Relaxed crystal structures

InHfSe3 (P-3m1), relaxed in r2SCAN+rVV10:
{"group": "P-3m1", "cell": {"a": 3.843, "c": 20.928}, "sites": [["In", "2c", 0, 0, 0.0663], ["Se", "2d", "1/3", "2/3", 0.1316], ["Se", "2d", "2/3", "1/3", 0.2808], ["Hf", "2c", 0, 0, 0.3534], ["Se", "2d", "1/3", "2/3", 0.426]]}

InThSe3 (P-3m1), relaxed in r2SCAN+rVV10:
{"group": "P-3m1", "cell": {"a": 4.23, "c": 20.619}, "sites": [["In", "2c", 0, 0, 0.0676], ["Se", "2d", "1/3", "2/3", 0.1232], ["Se", "2d", "2/3", "1/3", 0.2718], ["Th", "2c", 0, 0, 0.3479], ["Se", "2d", "1/3", "2/3", 0.4239]]}
